Relaxed structures from a DFT study of the reaction Zr-O-H* + HfCl4 → Zr-O-HfCl3* + HCl (next cycle's ligand exchange; following O-H* + ZrCl4 → O-ZrCl3* + HCl and then O-ZrCl3* + H2O → O-ZrCl2(OH)* + HCl and then O-ZrCl2(OH)* + H2O → O-ZrCl(OH)2* + HCl and then O-ZrCl(OH)2* + H2O → O-Zr(OH)3* + HCl; the grafted Zr is bonded to one O and one OH of the surface) on α-cristobalite SiO2(101) with 4.9 single silanols per nm²

They can include metastable forms and reference structures, such as a clean host or a free molecule. Learned potentials proposed many of the starting structures, and made any amorphous part.

A slab (Cl2H16O65Si32Zr), relaxed in r2SCAN+rVV10 with the first 40 atoms held:
116
Lattice="12.8567 0 0 -2.0524 12.6918 0 0 0 25" pbc="T T F"
H 7.08 2.814 6
H 3.353 5.987 6
H -0.375 9.16 6
H 8.755 12.333 6
H 1.73 0.184 6.474
H 10.859 3.357 6.474
H 7.132 6.53 6.474
H 3.405 9.703 6.474
O 5.86 1.102 7.332
O 2.133 4.275 7.332
O 11.262 7.448 7.332
O 7.535 10.621 7.332
Si 6.589 2.542 7.355
Si 2.862 5.715 7.355
Si -0.866 8.888 7.355
Si 8.264 12.061 7.355
Si 2.254 0.295 7.843
O 9.267 0.518 7.774
Si 11.383 3.467 7.843
O 5.539 3.691 7.774
Si 7.656 6.64 7.843
O 1.812 6.864 7.774
Si 3.929 9.813 7.843
O 10.941 10.037 7.774
O 0 2.816 7.898
O 9.129 5.989 7.898
O 5.402 9.162 7.898
O 1.675 12.335 7.898
Si 5.232 0.017 8.345
O 2.383 1.84 8.29
Si 1.505 3.19 8.345
O 11.512 5.013 8.29
Si 10.634 6.363 8.345
O 7.785 8.186 8.29
Si 6.907 9.536 8.345
O 4.058 11.358 8.29
O 7.806 2.577 8.414
O 4.078 5.75 8.414
O 0.351 8.923 8.414
O 9.481 12.096 8.414
Si 1.645 8.062 8.845
Si 9.106 1.72 8.854
O 10.408 2.674 8.865
Si 5.378 4.894 8.854
O 6.682 5.847 8.863
O 2.951 9.016 8.866
Si 10.782 11.238 8.852
O -0.774 12.196 8.862
O 5.234 0.659 9.828
O 1.535 3.83 9.822
O 10.65 7.005 9.823
O 6.944 10.164 9.832
O 1.409 7.451 10.319
O 10.609 10.661 10.348
O 8.92 1.148 10.358
O 5.189 4.347 10.364
O 0.091 2.152 11.229
O 5.514 8.476 11.234
Si 4.582 0.411 11.28
Si 0.87 3.572 11.264
O 9.241 5.323 11.254
Si 10.007 6.753 11.277
Si 6.312 9.883 11.286
O 1.767 11.676 11.263
O -0.158 4.769 11.601
O 8.981 7.946 11.633
O 5.279 11.083 11.637
O 3.583 1.61 11.67
Si 1.929 7.637 11.836
Si 9.422 1.348 11.887
Si 5.675 4.539 11.898
Si -1.756 10.866 11.879
O 3.402 6.996 11.995
O 10.892 0.736 12.118
O 7.149 3.922 12.112
O -0.289 10.232 12.112
O 2.08 9.203 12.195
O 9.514 2.906 12.29
O 5.779 6.094 12.335
Si 4.911 7.456 12.338
O -1.625 12.432 12.252
O 5.784 0.412 12.373
Si 12.442 1.11 12.371
O 2.027 3.593 12.389
Si 8.692 4.294 12.384
O 11.183 6.774 12.384
O 7.456 9.899 12.421
Si 1.263 10.585 12.358
Si 5.051 12.255 12.713
O 8.376 0.541 12.839
Si 3.352 2.762 12.799
O 4.641 3.741 12.847
Si -0.375 5.89 12.752
O 0.914 6.868 12.832
Si 8.807 9.071 12.796
O 10.042 10.111 12.827
O 5.042 8.283 13.732
O -0.206 1.796 13.832
O 1.598 11.178 13.823
O 8.857 4.973 13.853
H 0.662 1.685 14.242
O 3.021 2.14 14.25
H 9.756 5.037 14.202
O -0.729 5.176 14.169
O 4.691 11.547 14.178
H -0.354 4.306 14.341
H 8.38 7.496 14.322
O 8.699 8.4 14.257
H 5.127 10.699 14.359
H 4.586 8.019 14.536
H 3.757 1.757 14.769
O 5.129 0.826 15.427
H 5.939 1.34 15.42
Zr 2.608 11.609 15.418
Cl 3.76 9.725 16.382
Cl 0.854 11.738 16.986

A slab (ClH17O66Si32Zr), relaxed in r2SCAN+rVV10 with the first 40 atoms held:
117
Lattice="12.8567 0 0 -2.0524 12.6918 0 0 0 25" pbc="T T F"
H 7.08 2.814 6
H 3.353 5.987 6
H -0.375 9.16 6
H 8.755 12.333 6
H 1.73 0.184 6.474
H 10.859 3.357 6.474
H 7.132 6.53 6.474
H 3.405 9.703 6.474
O 5.86 1.102 7.332
O 2.133 4.275 7.332
O 11.262 7.448 7.332
O 7.535 10.621 7.332
Si 6.589 2.542 7.355
Si 2.862 5.715 7.355
Si -0.866 8.888 7.355
Si 8.264 12.061 7.355
Si 2.254 0.295 7.843
O 9.267 0.518 7.774
Si 11.383 3.467 7.843
O 5.539 3.691 7.774
Si 7.656 6.64 7.843
O 1.812 6.864 7.774
Si 3.929 9.813 7.843
O 10.941 10.037 7.774
O 0 2.816 7.898
O 9.129 5.989 7.898
O 5.402 9.162 7.898
O 1.675 12.335 7.898
Si 5.232 0.017 8.345
O 2.383 1.84 8.29
Si 1.505 3.19 8.345
O 11.512 5.013 8.29
Si 10.634 6.363 8.345
O 7.785 8.186 8.29
Si 6.907 9.536 8.345
O 4.058 11.358 8.29
O 7.806 2.577 8.414
O 4.078 5.75 8.414
O 0.351 8.923 8.414
O 9.481 12.096 8.414
Si 1.646 8.062 8.846
Si 9.107 1.719 8.853
O 10.407 2.675 8.864
Si 5.377 4.894 8.854
O 6.682 5.847 8.864
O 2.952 9.017 8.866
Si 10.782 11.238 8.85
O -0.774 12.196 8.862
O 5.234 0.663 9.826
O 1.536 3.835 9.82
O 10.646 7.003 9.825
O 6.94 10.166 9.832
O 1.416 7.451 10.32
O 10.606 10.657 10.345
O 8.93 1.142 10.356
O 5.186 4.342 10.361
O 0.09 2.161 11.227
O 5.527 8.471 11.238
Si 4.584 0.413 11.28
Si 0.87 3.58 11.261
O 9.235 5.333 11.27
Si 10.006 6.759 11.283
Si 6.314 9.884 11.288
O 1.775 11.677 11.261
O -0.155 4.778 11.599
O 8.987 7.958 11.64
O 5.276 11.079 11.645
O 3.58 1.609 11.673
Si 1.937 7.644 11.837
Si 9.431 1.348 11.884
Si 5.676 4.531 11.894
Si -1.744 10.868 11.87
O 3.409 7.001 12.005
O 10.901 0.738 12.129
O 7.148 3.907 12.104
O -0.281 10.229 12.095
O 2.09 9.208 12.193
O -1.612 12.436 12.232
O 9.52 2.907 12.279
O 5.786 6.086 12.327
Si 4.921 7.451 12.343
O 5.791 0.424 12.37
Si 12.453 1.112 12.367
O 2.028 3.6 12.386
Si 8.688 4.289 12.387
O 11.186 6.78 12.387
O 7.463 9.911 12.418
Si 1.27 10.59 12.361
Si 5.054 12.26 12.711
O 8.383 0.542 12.835
Si 3.349 2.763 12.799
O 4.642 3.736 12.847
Si -0.37 5.898 12.752
O 0.919 6.877 12.832
Si 8.816 9.09 12.796
O 10.055 10.122 12.83
O 5.076 8.262 13.742
O -0.177 1.785 13.833
O 1.587 11.179 13.823
O 8.834 4.945 13.866
H 0.716 1.72 14.197
H 9.731 5.05 14.209
O -0.716 5.184 14.17
O 4.686 11.582 14.186
O 3.007 2.147 14.251
H -0.341 4.313 14.336
O 8.72 8.436 14.268
H 8.247 7.606 14.365
H 5.141 10.756 14.412
H 4.549 8.072 14.523
H 3.741 1.754 14.773
H 5.9 1.33 15.183
O 5.096 0.874 15.442
Zr 2.601 11.626 15.433
Cl 3.802 9.72 16.37
O 1.217 11.705 16.732
H 0.561 11.506 17.397

A slab (ClH17O66Si32Zr), relaxed in r2SCAN+rVV10 with the first 40 atoms held:
117
Lattice="12.8567 0 0 -2.0524 12.6918 0 0 0 25" pbc="T T F"
H 7.08 2.814 6
H 3.353 5.987 6
H -0.375 9.16 6
H 8.755 12.333 6
H 1.73 0.184 6.474
H 10.859 3.357 6.474
H 7.132 6.53 6.474
H 3.405 9.703 6.474
O 5.86 1.102 7.332
O 2.133 4.275 7.332
O 11.262 7.448 7.332
O 7.535 10.621 7.332
Si 6.589 2.542 7.355
Si 2.862 5.715 7.355
Si -0.866 8.888 7.355
Si 8.264 12.061 7.355
Si 2.254 0.295 7.843
O 9.267 0.518 7.774
Si 11.383 3.467 7.843
O 5.539 3.691 7.774
Si 7.656 6.64 7.843
O 1.812 6.864 7.774
Si 3.929 9.813 7.843
O 10.941 10.037 7.774
O 0 2.816 7.898
O 9.129 5.989 7.898
O 5.402 9.162 7.898
O 1.675 12.335 7.898
Si 5.232 0.017 8.345
O 2.383 1.84 8.29
Si 1.505 3.19 8.345
O 11.512 5.013 8.29
Si 10.634 6.363 8.345
O 7.785 8.186 8.29
Si 6.907 9.536 8.345
O 4.058 11.358 8.29
O 7.806 2.577 8.414
O 4.078 5.75 8.414
O 0.351 8.923 8.414
O 9.481 12.096 8.414
Si 9.108 1.721 8.848
Si 1.648 8.062 8.848
Si 10.78 11.238 8.85
O 10.408 2.677 8.864
Si 5.377 4.892 8.853
O 6.679 5.847 8.863
O 2.95 9.021 8.864
O -0.773 12.193 8.863
O 5.245 0.657 9.829
O 1.542 3.838 9.82
O 10.638 7.01 9.824
O 6.925 10.156 9.836
O 8.94 1.137 10.347
O 5.185 4.313 10.347
O 1.443 7.459 10.331
O 10.585 10.663 10.344
O 0.107 2.17 11.233
Si 4.582 0.424 11.278
Si 0.883 3.591 11.267
O 9.205 5.376 11.281
Si 9.997 6.788 11.287
O 5.468 8.525 11.306
Si 6.292 9.912 11.295
O 1.765 11.691 11.264
O -0.142 4.79 11.603
O 8.994 8.003 11.642
O 5.288 11.144 11.636
O 3.585 1.629 11.653
Si 9.458 1.382 11.863
Si 5.691 4.523 11.872
Si 1.951 7.655 11.854
Si -1.757 10.872 11.865
O 10.915 0.749 12.122
O 7.156 3.88 12.079
O 3.417 7.022 12.066
O -0.295 10.216 12.062
O 9.563 2.946 12.219
O 5.822 6.087 12.244
O 2.095 9.227 12.205
O -1.603 12.438 12.228
Si 1.244 10.593 12.342
O 5.772 0.434 12.388
Si 12.468 1.118 12.367
O 2.039 3.609 12.395
Si 8.686 4.298 12.377
O 11.182 6.791 12.384
Si 4.945 7.434 12.399
O 7.447 9.949 12.421
Si 5.077 12.329 12.699
O 8.394 0.615 12.828
Si 3.365 2.772 12.794
O 4.651 3.753 12.842
Si -0.371 5.913 12.752
O 0.91 6.902 12.835
Si 8.798 9.124 12.803
O 10.053 10.137 12.844
O -0.169 1.783 13.836
O 1.514 11.195 13.818
O 8.805 4.898 13.875
O 5.201 7.996 13.89
H 0.725 1.724 14.202
O 3.03 2.125 14.235
H 9.687 5.104 14.21
O -0.709 5.201 14.172
O 4.765 11.644 14.189
H -0.359 4.318 14.327
O 8.663 8.483 14.277
H 7.898 7.926 14.448
H 4.6 8.58 14.395
H 5.312 10.89 14.453
H 3.722 1.641 14.729
Zr 2.719 11.388 15.327
O 4.989 0.651 15.547
O 3.848 9.715 15.552
H 5.685 1.258 15.809
H 3.62 9.122 16.275
Cl 1.415 10.895 17.247

A slab (H18O67Si32Zr), relaxed in r2SCAN+rVV10 with the first 40 atoms held:
118
Lattice="12.8567 0 0 -2.0524 12.6918 0 0 0 25" pbc="T T F"
H 7.08 2.814 6
H 3.353 5.987 6
H -0.375 9.16 6
H 8.755 12.333 6
H 1.73 0.184 6.474
H 10.859 3.357 6.474
H 7.132 6.53 6.474
H 3.405 9.703 6.474
O 5.86 1.102 7.332
O 2.133 4.275 7.332
O 11.262 7.448 7.332
O 7.535 10.621 7.332
Si 6.589 2.542 7.355
Si 2.862 5.715 7.355
Si -0.866 8.888 7.355
Si 8.264 12.061 7.355
Si 2.254 0.295 7.843
O 9.267 0.518 7.774
Si 11.383 3.467 7.843
O 5.539 3.691 7.774
Si 7.656 6.64 7.843
O 1.812 6.864 7.774
Si 3.929 9.813 7.843
O 10.941 10.037 7.774
O 0 2.816 7.898
O 9.129 5.989 7.898
O 5.402 9.162 7.898
O 1.675 12.335 7.898
Si 5.232 0.017 8.345
O 2.383 1.84 8.29
Si 1.505 3.19 8.345
O 11.512 5.013 8.29
Si 10.634 6.363 8.345
O 7.785 8.186 8.29
Si 6.907 9.536 8.345
O 4.058 11.358 8.29
O 7.806 2.577 8.414
O 4.078 5.75 8.414
O 0.351 8.923 8.414
O 9.481 12.096 8.414
Si 9.108 1.721 8.848
Si 1.649 8.063 8.848
Si 10.78 11.238 8.849
O 10.408 2.677 8.863
Si 5.377 4.892 8.853
O 6.68 5.848 8.863
O 2.951 9.02 8.865
O -0.773 12.192 8.864
O 5.243 0.659 9.828
O 1.543 3.838 9.819
O 10.639 7.009 9.825
O 6.923 10.157 9.836
O 8.946 1.135 10.348
O 5.185 4.315 10.348
O 1.445 7.458 10.331
O 10.577 10.661 10.342
O 0.109 2.169 11.231
Si 4.584 0.424 11.28
Si 0.884 3.591 11.265
O 9.201 5.38 11.285
Si 9.997 6.789 11.288
O 5.472 8.526 11.312
Si 6.293 9.915 11.296
O 1.771 11.69 11.268
O -0.141 4.789 11.601
O 8.997 8.005 11.644
O 5.289 11.146 11.639
O 3.585 1.628 11.653
Si 9.461 1.383 11.864
Si 5.689 4.523 11.874
Si 1.953 7.659 11.854
Si -1.752 10.868 11.859
O -0.292 10.209 12.041
O 10.918 0.753 12.132
O 7.154 3.879 12.084
O 3.419 7.024 12.066
O 9.565 2.948 12.215
O 5.821 6.087 12.249
O 2.097 9.229 12.204
O -1.599 12.435 12.22
Si 1.244 10.595 12.348
O 5.78 0.445 12.384
Si 12.474 1.115 12.365
O 2.038 3.609 12.396
Si 8.684 4.297 12.377
O 11.182 6.788 12.386
Si 4.946 7.436 12.404
O 7.453 9.957 12.418
Si -0.367 5.913 12.75
Si 5.078 12.332 12.702
O 8.397 0.618 12.827
Si 3.364 2.77 12.794
O 4.649 3.752 12.843
O 0.911 6.903 12.833
Si 8.8 9.13 12.801
O 10.061 10.137 12.846
O -0.148 1.778 13.835
O 1.49 11.189 13.823
O 8.807 4.893 13.879
O 5.201 7.994 13.896
H 0.758 1.742 14.173
O 3.027 2.125 14.237
H 9.689 5.112 14.202
O -0.7 5.199 14.172
O 4.767 11.661 14.193
H -0.365 4.306 14.308
O 8.656 8.491 14.278
H 7.876 7.952 14.441
H 4.605 8.592 14.396
H 5.303 10.9 14.457
H 3.723 1.633 14.726
Zr 2.695 11.388 15.354
O 4.99 0.675 15.524
H 5.757 1.251 15.546
O 3.849 9.71 15.54
H 3.607 9.107 16.25
O 1.623 11.027 16.905
H 1.064 11.231 17.651

A slab (H18O67Si32Zr), relaxed in r2SCAN+rVV10 with the first 40 atoms held:
118
Lattice="12.8567 0 0 -2.0524 12.6918 0 0 0 25" pbc="T T F"
H 7.08 2.814 6
H 3.353 5.987 6
H -0.375 9.16 6
H 8.755 12.333 6
H 1.73 0.184 6.474
H 10.859 3.357 6.474
H 7.132 6.53 6.474
H 3.405 9.703 6.474
O 5.86 1.102 7.332
O 2.133 4.275 7.332
O 11.262 7.448 7.332
O 7.535 10.621 7.332
Si 6.589 2.542 7.355
Si 2.862 5.715 7.355
Si -0.866 8.888 7.355
Si 8.264 12.061 7.355
Si 2.254 0.295 7.843
O 9.267 0.518 7.774
Si 11.383 3.467 7.843
O 5.539 3.691 7.774
Si 7.656 6.64 7.843
O 1.812 6.864 7.774
Si 3.929 9.813 7.843
O 10.941 10.037 7.774
O 0 2.816 7.898
O 9.129 5.989 7.898
O 5.402 9.162 7.898
O 1.675 12.335 7.898
Si 5.232 0.017 8.345
O 2.383 1.84 8.29
Si 1.505 3.19 8.345
O 11.512 5.013 8.29
Si 10.634 6.363 8.345
O 7.785 8.186 8.29
Si 6.907 9.536 8.345
O 4.058 11.358 8.29
O 7.806 2.577 8.414
O 4.078 5.75 8.414
O 0.351 8.923 8.414
O 9.481 12.096 8.414
Si 1.65 8.062 8.85
Si 9.108 1.72 8.852
O 10.407 2.677 8.864
Si 5.378 4.892 8.852
O 6.679 5.849 8.862
O 2.951 9.021 8.863
Si 10.781 11.237 8.853
O -0.775 12.195 8.863
O 5.215 0.669 9.821
O 1.524 3.841 9.817
O 10.661 7.012 9.82
O 6.91 10.184 9.826
O 5.205 4.309 10.348
O 1.459 7.451 10.332
O 10.595 10.658 10.35
O 8.939 1.146 10.357
O 9.192 5.368 11.236
Si 4.556 0.465 11.279
O 0.086 2.182 11.252
Si 0.856 3.608 11.261
Si 9.986 6.78 11.259
O 5.455 8.548 11.265
Si 6.259 9.949 11.28
O 1.732 11.737 11.301
O 3.562 1.681 11.643
O -0.176 4.811 11.582
O 8.973 7.993 11.587
O 5.253 11.164 11.648
Si 9.428 1.38 11.884
Si 5.681 4.547 11.878
Si 1.942 7.687 11.86
Si 11.089 10.867 11.881
O 7.148 3.928 12.148
O 3.41 7.066 12.114
O -0.304 10.243 12.122
O 10.891 0.768 12.162
O 9.536 2.949 12.243
O 5.815 6.119 12.216
O 2.071 9.258 12.177
O -1.649 12.436 12.242
O 5.769 0.512 12.357
Si 12.448 1.129 12.387
O 2.011 3.66 12.386
Si 8.693 4.319 12.372
O 11.14 6.796 12.393
Si 4.947 7.471 12.374
O 7.429 9.971 12.397
Si 1.246 10.631 12.394
Si -0.39 5.932 12.734
Si 8.753 9.107 12.745
Si 5.023 12.343 12.722
O 8.366 0.611 12.842
Si 3.335 2.818 12.789
O 4.626 3.797 12.844
O 0.883 6.924 12.823
O 10.025 10.1 12.835
O 8.93 4.99 13.84
O -0.158 1.788 13.855
O 5.138 8.107 13.857
O 1.55 11.193 13.861
H 0.754 1.766 14.179
O 2.986 2.185 14.229
H 9.843 4.962 14.161
O -0.741 5.21 14.153
H 6.039 8.123 14.202
O 8.412 8.378 14.161
O 4.627 11.718 14.195
H -0.309 4.371 14.343
H 8.778 7.499 14.307
H 5.065 10.936 14.562
H 3.716 1.791 14.769
H 5.787 1.424 15.427
O 4.957 0.956 15.537
Zr 2.549 11.672 15.503
O 3.847 10.357 16.213
O 1.147 11.551 16.807
H 3.708 9.66 16.855
H 0.283 11.409 17.184

A slab (H18O67Si32Zr), relaxed in r2SCAN+rVV10 with the first 40 atoms held:
118
Lattice="12.8567 0 0 -2.0524 12.6918 0 0 0 25" pbc="T T F"
H 7.08 2.814 6
H 3.353 5.987 6
H -0.375 9.16 6
H 8.755 12.333 6
H 1.73 0.184 6.474
H 10.859 3.357 6.474
H 7.132 6.53 6.474
H 3.405 9.703 6.474
O 5.86 1.102 7.332
O 2.133 4.275 7.332
O 11.262 7.448 7.332
O 7.535 10.621 7.332
Si 6.589 2.542 7.355
Si 2.862 5.715 7.355
Si -0.866 8.888 7.355
Si 8.264 12.061 7.355
Si 2.254 0.294 7.843
O 9.266 0.518 7.774
Si 11.383 3.467 7.843
O 5.539 3.691 7.774
Si 7.656 6.64 7.843
O 1.812 6.864 7.774
Si 3.929 9.813 7.843
O 10.942 10.037 7.774
O 0 2.816 7.898
O 9.129 5.989 7.898
O 5.402 9.162 7.898
O 1.675 12.335 7.898
Si 5.232 0.017 8.345
O 2.383 1.84 8.29
Si 1.505 3.19 8.345
O 11.512 5.013 8.29
Si 10.634 6.363 8.345
O 7.785 8.186 8.29
Si 6.907 9.536 8.345
O 4.058 11.358 8.29
O 7.806 2.577 8.414
O 4.078 5.75 8.414
O 0.351 8.923 8.414
O 9.48 12.096 8.414
Si 9.109 1.721 8.849
Si 1.649 8.063 8.848
Si 10.78 11.238 8.849
O 10.408 2.677 8.864
Si 5.377 4.892 8.853
O 6.679 5.848 8.863
O 2.951 9.021 8.865
O -0.774 12.193 8.864
O 5.243 0.663 9.826
O 1.543 3.84 9.819
O 10.639 7.01 9.824
O 6.921 10.158 9.836
O 8.947 1.133 10.348
O 5.186 4.316 10.349
O 1.446 7.459 10.331
O 10.579 10.662 10.342
O 0.107 2.174 11.233
Si 4.585 0.43 11.278
Si 0.885 3.594 11.265
O 9.2 5.384 11.287
Si 9.997 6.793 11.287
O 5.472 8.531 11.319
Si 6.293 9.92 11.298
O 1.775 11.695 11.267
O -0.14 4.795 11.601
O 8.999 8.01 11.643
O 5.29 11.151 11.642
O 3.583 1.632 11.651
Si 9.462 1.385 11.864
Si 5.69 4.525 11.875
Si 1.954 7.661 11.853
Si -1.749 10.871 11.859
O -0.288 10.215 12.044
O 10.919 0.755 12.136
O 7.155 3.882 12.087
O 3.42 7.026 12.068
O 9.565 2.951 12.211
O 5.821 6.089 12.25
O 2.1 9.232 12.2
O -1.599 12.439 12.219
Si 1.249 10.599 12.346
O 5.782 0.457 12.38
Si 12.475 1.119 12.367
O 2.039 3.613 12.396
Si 8.686 4.299 12.378
O 11.183 6.794 12.385
Si 4.947 7.437 12.406
O 7.456 9.963 12.416
Si -0.367 5.918 12.748
Si 5.076 12.338 12.702
O 8.398 0.622 12.83
Si 3.363 2.772 12.795
O 4.65 3.753 12.844
O 0.912 6.908 12.834
Si 8.802 9.134 12.801
O 10.064 10.139 12.847
O -0.144 1.778 13.837
O 1.502 11.19 13.82
O 8.813 4.891 13.881
O 5.2 7.99 13.902
H 0.763 1.744 14.173
O 3.026 2.126 14.235
H 9.696 5.108 14.201
O -0.704 5.205 14.171
O 4.756 11.674 14.194
H -0.36 4.318 14.315
O 8.655 8.495 14.277
H 7.869 7.965 14.442
H 4.612 8.599 14.395
H 5.289 10.915 14.47
H 3.72 1.636 14.73
Zr 2.686 11.392 15.365
O 4.978 0.681 15.534
H 5.756 1.242 15.53
O 3.866 9.732 15.558
H 3.637 9.118 16.262
O 1.588 11.023 16.89
H 0.948 11.033 17.597

A slab (H18O67Si32Zr), relaxed in r2SCAN+rVV10 with the first 40 atoms held:
118
Lattice="12.8567 0 0 -2.0524 12.6918 0 0 0 27.5" pbc="T T F"
H 7.08 2.814 6
H 3.353 5.987 6
H -0.375 9.16 6
H 8.755 12.333 6
H 1.73 0.184 6.474
H 10.859 3.357 6.474
H 7.132 6.53 6.474
H 3.405 9.703 6.474
O 5.86 1.102 7.332
O 2.133 4.275 7.332
O 11.262 7.448 7.332
O 7.535 10.621 7.332
Si 6.589 2.542 7.355
Si 2.862 5.715 7.355
Si -0.866 8.888 7.355
Si 8.264 12.061 7.355
Si 2.254 0.295 7.843
O 9.267 0.518 7.773
Si 11.383 3.467 7.843
O 5.539 3.691 7.773
Si 7.656 6.64 7.843
O 1.812 6.864 7.773
Si 3.929 9.813 7.843
O 10.941 10.037 7.773
O 0 2.816 7.898
O 9.129 5.989 7.898
O 5.402 9.162 7.898
O 1.675 12.335 7.898
Si 5.232 0.017 8.345
O 2.383 1.84 8.29
Si 1.505 3.19 8.345
O 11.512 5.013 8.29
Si 10.634 6.363 8.345
O 7.785 8.186 8.29
Si 6.907 9.536 8.345
O 4.058 11.358 8.29
O 7.806 2.577 8.414
O 4.078 5.75 8.414
O 0.351 8.923 8.414
O 9.481 12.096 8.414
Si 9.108 1.721 8.848
Si 1.648 8.062 8.849
Si 10.78 11.238 8.849
O 10.407 2.678 8.864
Si 5.377 4.892 8.853
O 6.68 5.847 8.863
O 2.951 9.021 8.864
O -0.774 12.193 8.863
O 5.243 0.66 9.828
O 1.544 3.839 9.819
O 10.64 7.009 9.825
O 6.923 10.157 9.835
O 8.946 1.136 10.347
O 5.185 4.314 10.348
O 1.445 7.458 10.331
O 10.578 10.662 10.342
O 0.111 2.169 11.231
Si 4.585 0.426 11.279
Si 0.886 3.591 11.266
O 9.203 5.378 11.283
Si 9.998 6.788 11.288
O 5.472 8.526 11.311
Si 6.294 9.915 11.296
O 1.772 11.692 11.269
O -0.141 4.789 11.602
O 8.998 8.004 11.644
O 5.29 11.145 11.641
O 3.586 1.629 11.655
Si 9.461 1.383 11.863
Si 5.691 4.523 11.874
Si 1.954 7.658 11.854
Si -1.751 10.868 11.859
O -0.291 10.211 12.043
O 10.919 0.753 12.13
O 7.156 3.879 12.082
O 3.42 7.023 12.067
O 9.565 2.948 12.215
O 5.823 6.087 12.248
O 2.098 9.228 12.204
O -1.599 12.435 12.223
Si 1.245 10.595 12.349
O 5.782 0.447 12.382
Si 12.474 1.116 12.365
O 2.039 3.609 12.397
Si 8.685 4.297 12.376
O 11.182 6.787 12.387
Si 4.947 7.435 12.403
O 7.454 9.955 12.418
Si 5.078 12.332 12.702
O 8.398 0.617 12.829
Si 3.365 2.771 12.796
O 4.652 3.752 12.844
Si -0.366 5.913 12.75
O 0.912 6.903 12.834
Si 8.801 9.128 12.801
O 10.062 10.135 12.846
O -0.151 1.778 13.836
O 1.491 11.186 13.824
O 8.808 4.893 13.877
O 5.202 7.994 13.895
H 0.755 1.742 14.176
O 3.03 2.126 14.238
H 9.69 5.111 14.201
O -0.697 5.198 14.173
O 4.764 11.663 14.194
H -0.362 4.305 14.309
O 8.658 8.489 14.277
H 7.877 7.95 14.442
H 4.606 8.592 14.394
H 5.299 10.902 14.461
H 3.726 1.635 14.728
Zr 2.693 11.39 15.357
O 4.989 0.679 15.518
H 5.762 1.247 15.534
O 3.85 9.715 15.546
H 3.608 9.11 16.253
O 1.615 11.037 16.905
H 1.047 11.214 17.651

A slab (Cl4H18HfO67Si32Zr), relaxed in r2SCAN+rVV10 with the first 40 atoms held:
123
Lattice="12.8567 0 0 -2.0524 12.6918 0 0 0 27.5" pbc="T T F"
H 7.08 2.814 6
H 3.353 5.987 6
H -0.375 9.16 6
H 8.755 12.333 6
H 1.73 0.184 6.474
H 10.859 3.357 6.474
H 7.132 6.53 6.474
H 3.405 9.703 6.474
O 5.86 1.102 7.332
O 2.133 4.275 7.332
O 11.262 7.448 7.332
O 7.535 10.621 7.332
Si 6.589 2.542 7.355
Si 2.862 5.715 7.355
Si -0.866 8.888 7.355
Si 8.264 12.061 7.355
Si 2.254 0.295 7.843
O 9.267 0.518 7.773
Si 11.383 3.467 7.843
O 5.539 3.691 7.773
Si 7.656 6.64 7.843
O 1.812 6.864 7.773
Si 3.929 9.813 7.843
O 10.941 10.037 7.773
O 0 2.816 7.898
O 9.129 5.989 7.898
O 5.402 9.162 7.898
O 1.675 12.335 7.898
Si 5.232 0.017 8.345
O 2.383 1.84 8.29
Si 1.505 3.19 8.345
O 11.512 5.013 8.29
Si 10.634 6.363 8.345
O 7.785 8.186 8.29
Si 6.907 9.536 8.345
O 4.058 11.358 8.29
O 7.806 2.577 8.414
O 4.078 5.75 8.414
O 0.351 8.923 8.414
O 9.481 12.096 8.414
Si 1.653 8.065 8.841
Si 9.108 1.721 8.852
O 10.407 2.678 8.863
Si 5.378 4.891 8.851
O 6.677 5.851 8.863
O 2.953 9.023 8.864
Si 10.778 11.235 8.853
O -0.776 12.191 8.862
O 5.245 0.677 9.816
O 1.506 3.824 9.833
O 10.653 7.015 9.823
O 6.919 10.171 9.824
O 5.187 4.314 10.345
O 1.498 7.439 10.321
O 10.57 10.641 10.34
O 8.938 1.151 10.357
O 1.657 11.806 11.245
Si 4.538 0.498 11.253
O 0.053 2.255 11.343
Si 0.875 3.65 11.31
O 9.19 5.399 11.264
Si 9.992 6.804 11.277
Si 6.279 10.011 11.285
O 5.491 8.603 11.391
O 3.579 1.741 11.581
O -0.085 4.912 11.64
O 8.985 8.029 11.607
O 5.268 11.239 11.559
Si 1.969 7.77 11.828
Si 9.433 1.396 11.883
Si 5.688 4.532 11.869
Si 11.079 10.878 11.863
O 7.161 3.92 12.088
O 2.102 9.353 12.061
O -0.316 10.237 12.08
O 10.881 0.757 12.16
O 9.555 2.964 12.231
O 5.814 6.114 12.2
O 3.425 7.153 12.168
O -1.644 12.453 12.171
Si 1.217 10.684 12.332
O 5.715 0.481 12.373
Si 12.436 1.128 12.416
O 2.046 3.672 12.423
Si 8.694 4.323 12.374
O 11.147 6.815 12.409
Si 4.976 7.463 12.409
O 7.46 10.072 12.382
Si 8.75 9.159 12.747
Si 5.016 12.375 12.679
O 8.343 0.648 12.836
Si 3.366 2.811 12.795
Si -0.337 6.041 12.777
O 0.894 7.101 12.833
O 4.656 3.788 12.852
O 10.042 10.121 12.856
O 1.511 11.217 13.814
O -0.202 1.662 13.926
O 8.863 4.971 13.853
O 5.268 7.989 13.969
O 8.287 8.462 14.145
O 4.684 11.612 14.111
O 3.047 2.085 14.194
O -0.601 5.408 14.244
H 6.223 8.016 14.189
H 0.706 1.695 14.255
H 9.707 4.842 14.3
H 8.758 7.699 14.494
H 2.058 8.594 14.582
H 5.411 11.209 14.61
H 3.713 1.53 14.659
H 0.15 5.06 14.734
O 2.847 8.999 14.962
Cl 3.14 5.797 15.157
Zr 2.706 11.215 15.398
O 4.775 0.506 15.655
Hf 4.111 7.763 16.029
H 4.75 0.991 16.484
Cl 4.876 10.202 16.613
Cl 6.275 7.025 16.669
O 1.651 10.779 16.934
H 1.61 10.08 17.592
Cl 2.925 7.724 18.054
